Relaxed crystal structures

RuPb (P213), relaxed in r2SCAN:
{"group": "P2_13", "cell": {"a": 5.321}, "sites": [["Ru", "4a", 0.1139, 0.1139, 0.1139], ["Pb", "4a", 0.4125, 0.4125, 0.4125]]}
